Relaxed surfaces of Sc7In3N2 (Cmmm)

Miller indices refer to the conventional cell with roughly a = 4.5 Å, b = 22.7 Å, c = 4.4 Å. A slab's termination, or an adsorbate's site, needn't be the most stable one. Unless it was free, the lattice is the bulk crystal's, which may come from another functional.

A (010) slab (3 In, 2 N and 7 Sc atoms), relaxed in RPBE:
12
Lattice="4.4582 0 0 0 4.5409 0 0 0 23.9327" pbc="T T F"
Sc 0 0 7.482
In 2.229 2.27 7.531
N 0 0 9.7
Sc 2.229 0 9.68
Sc 0 2.27 9.684
Sc 0 0 11.966
In 2.229 2.27 11.966
N 0 0 14.233
Sc 0 2.27 14.249
Sc 2.229 0 14.252
In 2.229 2.27 16.402
Sc 0 0 16.45

A (010) slab with N added as an adsorbate (6 In, 5 N and 14 Sc atoms), relaxed in RPBE with the first 14 atoms held:
25
Lattice="4.4582 4.5409 0 -4.4582 4.5409 0 0 0 23.9327" pbc="T T F"
Sc 0 0 6.232
Sc 0 4.541 6.232
In -2.229 2.27 6.281
In 2.229 2.27 6.281
N 0 0 8.45
Sc 0 2.27 8.434
Sc -2.229 4.541 8.43
N 0 4.541 8.45
Sc 2.229 4.541 8.43
Sc 0 6.811 8.434
Sc 0 0 10.716
In -2.229 2.27 10.716
In 2.229 2.27 10.716
Sc 0 4.541 10.716
Sc 0 2.27 13.049
Sc -2.229 4.541 12.951
N 0 4.547 13.001
Sc 2.229 4.541 12.951
Sc 0 6.811 13.007
N 0 9.075 13.001
Sc 0 0.194 15.247
Sc 0 4.347 15.247
In -2.049 6.811 15.203
In 2.05 6.811 15.203
N 0 2.27 15.257

A (010) slab with N added as an adsorbate (6 In, 5 N and 14 Sc atoms), relaxed in RPBE with the first 14 atoms held:
25
Lattice="4.4582 4.5409 0 -4.4582 4.5409 0 0 0 23.9327" pbc="T T F"
Sc 0 0 6.232
Sc 0 4.541 6.232
In -2.229 2.27 6.281
In 2.229 2.27 6.281
N 0 0 8.45
Sc 0 2.27 8.434
Sc -2.229 4.541 8.43
N 0 4.541 8.45
Sc 2.229 4.541 8.43
Sc 0 6.811 8.434
Sc 0 0 10.716
In -2.229 2.27 10.716
In 2.229 2.27 10.716
Sc 0 4.541 10.716
Sc -0.003 2.27 12.944
Sc -0.004 6.811 12.944
N 0.006 4.54 13
Sc 2.226 4.54 13.015
N 4.445 4.54 13
Sc -2.232 4.54 13.056
In 2.224 2.432 15.188
Sc -4.298 4.54 15.249
In 2.224 6.648 15.187
N -2.234 4.54 15.271
Sc -0.17 4.54 15.25
